Relaxed surfaces of Ca2Al6Cu3Zn8 (Cmcm)

Miller indices refer to the conventional cell with roughly a = 8.9 Å, b = 15.5 Å, c = 8.6 Å. A slab's termination, or an adsorbate's site, needn't be the most stable one. Unless it was free, the lattice is the bulk crystal's, which may come from another functional.

A (001) slab (24 Al, 8 Ca, 12 Cu and 32 Zn atoms), relaxed in r2SCAN with the first 38 atoms held:
76
Lattice="8.9038 0 0 4.4519 7.7003 0 0 0 31.0936" pbc="T T F"
Al 4.452 2.557 11.858
Zn 6.665 6.421 12.535
Zn 11.143 6.421 12.535
Al 8.904 2.568 12.566
Cu 4.452 0 12.714
Cu 2.226 3.85 12.714
Cu 6.678 3.85 12.714
Zn 2.213 1.279 12.894
Zn 6.691 1.279 12.894
Al 4.452 5.133 12.862
Al 8.904 5.143 13.571
Ca 8.904 0.023 14.888
Ca 4.452 2.59 14.888
Zn 7.576 2.856 14.888
Zn 10.232 2.856 14.888
Zn 6.28 5.124 14.888
Zn 11.527 5.124 14.888
Al 7.57 7.407 14.888
Al 10.237 7.407 14.888
Al 8.904 5.143 16.206
Zn 2.213 1.279 16.882
Zn 6.691 1.279 16.882
Al 4.452 5.133 16.914
Cu 4.452 0 17.062
Cu 2.226 3.85 17.062
Cu 6.678 3.85 17.062
Al 8.904 2.568 17.21
Zn 6.665 6.421 17.242
Zn 11.143 6.421 17.242
Al 4.452 2.557 17.918
Al 3.118 0.294 19.236
Al 5.786 0.294 19.236
Zn 1.829 2.577 19.236
Zn 7.075 2.577 19.236
Zn 3.124 4.844 19.236
Zn 5.78 4.844 19.236
Ca 8.904 5.11 19.236
Ca 4.452 7.678 19.236
Al 8.904 5.171 7.636
Zn 2.211 1.261 8.203
Zn 6.693 1.261 8.203
Al 4.452 5.14 8.196
Al 8.904 2.594 8.365
Cu 6.739 3.881 8.373
Cu 11.068 3.881 8.373
Zn 6.712 6.395 8.444
Zn 11.096 6.395 8.444
Cu 8.904 7.623 8.421
Al 4.452 2.526 8.885
Al 3.122 0.296 10.536
Al 5.782 0.296 10.536
Zn 1.817 2.569 10.542
Zn 7.087 2.569 10.542
Zn 3.144 4.823 10.533
Zn 5.76 4.823 10.533
Ca 4.452 7.673 10.481
Ca 8.904 5.101 10.615
Al 4.452 2.551 20.596
Zn 6.68 6.426 21.206
Zn 11.128 6.426 21.206
Al 8.904 2.57 21.272
Cu 6.68 3.85 21.388
Cu 11.128 3.85 21.388
Cu 8.904 7.669 21.367
Al 4.452 5.132 21.631
Zn 2.247 1.283 21.677
Zn 6.657 1.283 21.677
Al 8.904 5.179 22.418
Ca 8.904 0.032 23.56
Zn 6.355 5.141 23.603
Zn 11.453 5.141 23.603
Ca 4.452 2.617 23.744
Zn 7.626 2.93 23.652
Zn 10.182 2.93 23.652
Al 7.593 7.385 23.663
Al 10.215 7.385 23.663

A (100) slab (36 Al, 12 Ca, 18 Cu and 48 Zn atoms), relaxed in r2SCAN with the first 42 atoms held:
114
Lattice="8.6955 0 0 0 15.4007 0 0 0 28.3815" pbc="T T F"
Al 2.174 0.294 11.962
Zn 2.174 4.844 11.968
Zn 6.522 10.556 11.968
Al 6.522 15.107 11.962
Cu 0 0 13.296
Cu 4.348 0 13.296
Al 0.856 2.557 13.296
Al 3.491 2.557 13.296
Ca 6.522 2.59 13.296
Al 4.496 5.133 13.296
Al 8.547 5.133 13.296
Ca 2.174 7.678 13.296
Ca 6.522 7.723 13.296
Al 0.148 10.268 13.296
Al 4.2 10.268 13.296
Ca 2.174 12.81 13.296
Al 5.204 12.844 13.296
Al 7.839 12.844 13.296
Al 2.174 0.294 14.629
Zn 2.174 4.844 14.623
Zn 6.522 10.556 14.623
Al 6.522 15.107 14.629
Zn 6.522 5.124 15.124
Zn 2.174 10.277 15.124
Zn 4.527 1.279 15.535
Zn 8.516 1.279 15.535
Cu 0 3.85 15.521
Cu 4.348 3.85 15.521
Zn 0.18 6.421 15.508
Zn 4.168 6.421 15.508
Zn 4.527 8.979 15.508
Zn 8.516 8.979 15.508
Cu 0 11.55 15.521
Cu 4.348 11.55 15.521
Zn 0.18 14.122 15.535
Zn 4.168 14.122 15.535
Zn 2.174 2.577 15.919
Zn 6.522 12.824 15.919
Zn 6.522 2.856 16.42
Al 6.522 7.407 16.414
Al 2.174 7.994 16.414
Zn 2.174 12.545 16.42
Al 6.522 7.096 7.571
Al 2.174 8.304 7.571
Ca 2.174 5.163 8.698
Ca 6.522 10.238 8.698
Ca 2.174 -0.001 8.767
Ca 6.522 0.001 8.767
Al 0.121 2.629 8.79
Al 4.226 2.629 8.79
Cu 0 7.7 8.762
Cu 4.348 7.7 8.762
Al 4.469 12.772 8.79
Al 8.574 12.772 8.79
Al 5.208 5.154 8.939
Al 7.836 5.154 8.939
Al 0.86 10.247 8.939
Al 3.488 10.247 8.939
Zn 6.522 2.879 10.068
Zn 2.174 12.521 10.068
Al 6.522 7.437 10.206
Al 2.174 7.964 10.206
Zn 2.174 2.603 10.57
Zn 6.522 12.798 10.57
Zn 4.522 1.293 11.015
Zn 8.521 1.293 11.015
Zn 0.174 14.107 11.015
Zn 4.173 14.107 11.015
Cu 4.36 3.83 11.14
Cu 8.684 3.83 11.14
Zn 0.199 6.425 11.066
Zn 4.149 6.425 11.066
Zn 4.546 8.975 11.066
Zn 8.497 8.975 11.066
Cu 0.012 11.571 11.14
Cu 4.336 11.571 11.14
Zn 6.522 5.135 11.479
Zn 2.174 10.265 11.479
Ca 2.174 5.127 17.641
Ca 6.522 10.274 17.641
Al 0.135 2.604 17.732
Al 4.213 2.604 17.732
Al 5.213 5.171 17.689
Al 7.83 5.171 17.689
Al 0.865 10.23 17.689
Al 3.482 10.23 17.689
Al 4.482 12.796 17.732
Al 8.561 12.796 17.732
Cu 0 7.7 17.753
Cu 4.348 7.7 17.753
Ca 6.522 0.013 17.878
Ca 2.174 15.388 17.878
Zn 6.522 2.73 19.344
Al 6.522 7.56 19.297
Al 2.174 7.841 19.297
Zn 2.174 12.67 19.344
Zn 2.174 2.614 19.679
Zn 6.522 12.787 19.679
Cu 0.04 3.93 19.797
Cu 4.308 3.93 19.797
Cu 4.388 11.471 19.797
Cu 8.655 11.471 19.797
Zn 4.353 1.249 19.925
Zn 8.69 1.249 19.925
Zn 0.005 14.152 19.925
Zn 4.342 14.152 19.925
Zn 0.075 6.382 20.003
Zn 4.273 6.382 20.003
Zn 4.423 9.018 20.003
Zn 8.621 9.018 20.003
Zn 6.522 5.096 20.201
Zn 2.174 10.304 20.201
Zn 2.174 5.058 20.541
Zn 6.522 10.343 20.541

A (130) slab (36 Al, 12 Ca, 18 Cu and 48 Zn atoms), relaxed in r2SCAN with the first 38 atoms held:
114
Lattice="8.6955 0 0 0 15.4166 0 0 0 27.0806" pbc="T T F"
Cu 0 0.005 11.978
Cu 4.348 0.005 11.978
Ca 2.174 2.563 11.998
Al 5.204 2.58 11.969
Al 7.839 2.58 11.969
Zn 0.18 5.158 11.981
Zn 4.168 5.158 11.981
Ca 2.174 7.702 11.997
Ca 6.522 7.725 11.958
Zn 4.527 10.269 11.975
Zn 8.516 10.269 11.975
Al 0.856 12.848 11.986
Al 3.491 12.848 11.986
Ca 6.522 12.864 11.957
Zn 6.522 0.287 13.288
Zn 6.522 4.842 13.297
Al 2.174 10.562 13.281
Zn 2.174 15.13 13.28
Zn 2.174 5.137 13.789
Al 6.522 10.268 13.79
Al 0.148 1.293 14.201
Al 4.2 1.293 14.201
Cu 0 3.862 14.201
Cu 4.348 3.862 14.201
Al 4.496 6.431 14.202
Al 8.547 6.431 14.202
Zn 0.18 8.992 14.191
Zn 4.168 8.992 14.191
Cu 0 11.57 14.201
Cu 4.348 11.57 14.201
Zn 4.527 14.149 14.212
Zn 8.516 14.149 14.212
Zn 6.522 2.587 14.614
Al 2.174 12.872 14.613
Zn 2.174 2.882 15.106
Zn 2.174 7.437 15.115
Zn 6.522 8.011 15.123
Al 6.522 12.579 15.122
Ca 6.522 5.215 7.426
Ca 2.174 10.252 7.442
Ca 6.522 0.031 7.456
Zn 4.532 2.728 7.496
Zn 8.511 2.728 7.496
Zn 0.16 12.679 7.517
Zn 4.187 12.679 7.517
Ca 2.174 15.327 7.497
Al 0.849 5.206 7.604
Al 3.499 5.206 7.604
Cu 0.004 7.731 7.631
Cu 4.344 7.731 7.631
Al 5.212 10.259 7.582
Al 7.832 10.259 7.582
Al 2.174 2.92 8.623
Zn 2.174 7.386 8.723
Zn 6.522 8.056 8.704
Zn 6.522 12.511 8.708
Al 6.522 2.581 9.255
Zn 2.174 12.82 9.256
Zn 0.192 1.286 9.656
Zn 4.156 1.286 9.656
Al 0.188 9.008 9.749
Al 4.16 9.008 9.749
Al 4.503 14.128 9.671
Al 8.541 14.128 9.671
Zn 4.552 6.442 9.79
Zn 8.491 6.442 9.79
Cu 0.017 3.84 9.852
Cu 4.33 3.84 9.852
Cu 4.361 11.586 9.858
Cu 8.682 11.586 9.858
Al 2.174 5.14 10.124
Zn 6.522 10.295 10.129
Zn 6.522 0.309 10.639
Zn 2.174 15.124 10.64
Al 6.522 4.847 10.676
Zn 2.174 10.596 10.662
Ca 2.174 0.013 16.342
Ca 6.522 0.023 16.329
Ca 6.522 5.142 16.302
Zn 4.511 2.567 16.431
Zn 8.533 2.567 16.431
Al 0.863 5.14 16.391
Al 3.485 5.14 16.391
Cu 4.351 7.73 16.441
Cu 8.692 7.73 16.441
Ca 2.174 10.289 16.379
Al 5.201 10.287 16.359
Al 7.843 10.287 16.359
Zn 0.151 12.914 16.442
Zn 4.197 12.914 16.442
Zn 2.174 7.569 17.887
Zn 6.522 7.845 17.933
Zn 6.522 12.728 18.046
Al 2.174 2.67 18.073
Al 6.522 2.598 18.425
Cu 4.398 3.949 18.538
Cu 8.645 3.949 18.538
Cu 0.04 11.512 18.526
Cu 4.308 11.512 18.526
Zn 2.174 12.845 18.488
Zn 0.026 1.257 18.652
Zn 4.322 1.257 18.652
Zn 4.449 6.415 18.65
Zn 8.595 6.415 18.65
Al 0.073 9.041 18.678
Al 4.275 9.041 18.678
Al 4.391 14.075 18.806
Al 8.653 14.075 18.806
Al 2.174 5.141 18.907
Zn 6.522 10.342 18.861
Zn 2.174 0.005 19.236
Zn 6.522 0.045 19.267
Zn 2.174 10.421 19.279
Al 6.522 5.089 19.375

A (010) slab (24 Al, 8 Ca, 12 Cu and 32 Zn atoms), relaxed in r2SCAN with the first 29 atoms held:
76
Lattice="8.6955 0 0 0 8.9038 0 0 0 30.4207" pbc="T T F"
Cu 0 2.226 12.639
Cu 4.348 2.226 12.639
Cu 0 6.678 12.639
Cu 4.348 6.678 12.639
Zn 6.522 3.124 13.633
Zn 6.522 5.78 13.633
Al 0.856 0 13.932
Al 3.491 0 13.932
Ca 6.522 0 13.899
Zn 2.174 2.623 13.913
Al 0.148 4.452 13.922
Al 4.2 4.452 13.922
Zn 2.174 6.28 13.913
Zn 4.527 2.239 15.21
Zn 8.516 2.239 15.21
Zn 4.527 6.665 15.21
Zn 8.516 6.665 15.21
Al 2.174 1.334 16.196
Al 2.174 7.57 16.196
Cu 0 0 16.489
Cu 4.348 0 16.489
Ca 2.174 4.452 16.512
Ca 6.522 4.452 16.467
Al 6.522 1.334 16.783
Al 6.522 7.57 16.783
Zn 0.18 2.239 17.768
Zn 4.168 2.239 17.768
Zn 0.18 6.665 17.768
Zn 4.168 6.665 17.768
Zn 4.419 2.193 7.653
Zn 8.624 6.71 7.653
Al 2.16 3.127 8.391
Al 2.188 5.776 8.391
Ca 6.522 0 8.63
Ca 2.174 0 8.712
Al 6.506 3.144 8.885
Al 6.537 5.76 8.885
Cu 0.066 4.42 8.987
Cu 4.282 4.483 8.987
Zn 0.153 2.2 9.954
Zn 4.195 6.704 9.954
Zn 4.109 2.288 10.178
Zn 0.239 6.616 10.178
Al 8.538 0.011 11.287
Zn 6.517 1.858 11.298
Zn 6.527 7.046 11.298
Al 4.506 8.893 11.287
Al 7.826 4.42 11.358
Ca 2.174 4.452 11.4
Al 5.217 4.484 11.358
Zn 2.158 1.313 11.646
Zn 2.19 7.591 11.646
Ca 2.174 0 19.068
Al 5.203 0.044 19.082
Zn 6.505 2.627 19.113
Al 8.542 4.444 19.138
Al 4.502 4.46 19.138
Zn 6.538 6.277 19.113
Al 7.841 8.86 19.082
Zn 2.197 3.134 19.358
Zn 2.151 5.77 19.358
Cu 0.069 2.079 20.186
Cu 4.279 6.825 20.186
Cu 4.373 2.243 20.501
Cu 8.67 6.66 20.501
Zn 6.546 1.281 21.398
Zn 6.498 7.623 21.398
Al 4.156 0.039 21.698
Zn 2.206 1.889 21.664
Al 3.467 4.429 21.671
Al 0.881 4.475 21.671
Ca 6.522 4.452 21.723
Zn 2.142 7.015 21.664
Al 0.191 8.865 21.698
Zn 8.552 2.37 22.653
Zn 4.491 6.534 22.653

A (111) slab (24 Al, 8 Ca, 12 Cu and 32 Zn atoms), relaxed in r2SCAN with the first 30 atoms held:
76
Lattice="8.8946 0 0 4.4565 11.6202 0 0 0 26.0845" pbc="T T F"
Zn 6.68 9.049 10.996
Al 11.118 9.019 10.982
Zn 12.04 11.582 11.145
Zn 5.758 11.573 11.155
Al 4.453 7.412 11.281
Ca 8.875 11.395 11.356
Zn 8.894 7.931 11.716
Al 2.215 2.357 11.943
Zn 6.653 2.374 11.971
Zn 3.123 4.926 12.099
Al 5.745 4.909 12.118
Ca 8.909 4.717 12.335
Cu 8.885 1.394 12.806
Cu 6.666 7.204 12.806
Cu 11.114 7.204 12.806
Ca 4.424 9.691 13.278
Al 7.588 9.499 13.494
Zn 10.21 9.482 13.514
Zn 2.223 0.413 13.642
Al 6.661 0.43 13.67
Zn 4.438 6.477 13.897
Ca 4.458 3.013 14.257
Al 8.88 6.996 14.332
Zn 1.292 2.826 14.468
Zn 7.575 2.835 14.458
Al 2.215 5.389 14.63
Zn 6.653 5.359 14.617
Zn 8.894 11.453 14.838
Al 6.253 7.967 15.222
Zn 11.525 7.985 15.203
Ca 4.405 3.18 7.474
Al 7.602 3.165 7.633
Zn 1.222 3.044 7.812
Al 2.228 5.565 7.882
Zn 6.578 5.583 7.912
Ca 8.924 8.198 8.433
Zn 8.908 11.464 8.365
Al 8.872 0.437 8.566
Zn 3.172 7.889 8.644
Zn 5.73 7.897 8.619
Al 6.604 10.465 8.765
Zn 11.161 10.462 8.774
Zn 8.88 5.003 9.143
Zn 2.547 1.432 9.281
Al 6.354 1.443 9.276
Al 4.428 5.403 9.561
Cu 4.44 9.691 9.933
Cu 2.203 3.926 9.983
Cu 6.693 3.936 9.987
Al 8.867 2.46 10.295
Zn 10.68 6.418 10.399
Al 7.081 6.456 10.386
Zn 4.446 2.918 10.767
Al 8.9 0.348 15.361
Cu 8.892 4.69 15.641
Cu 6.631 10.45 15.649
Cu 11.16 10.45 15.64
Al 8.912 9.069 15.999
Al 2.643 1.28 16.113
Zn 6.162 1.285 16.109
Zn 4.451 9.43 16.555
Zn 2.227 3.927 16.821
Al 6.703 3.932 16.813
Zn 7.585 6.48 16.986
Zn 10.177 6.461 16.952
Al 8.937 2.391 17.22
Ca 4.411 6.195 17.185
Zn 4.446 2.845 17.572
Zn 6.685 8.866 17.755
Al 11.134 8.863 17.756
Zn 12.057 11.437 17.839
Al 5.727 11.393 17.954
Cu 2.273 1.983 18.348
Cu 6.679 2.029 18.326
Cu 8.915 8.129 18.268
Ca 8.925 11.274 18.271
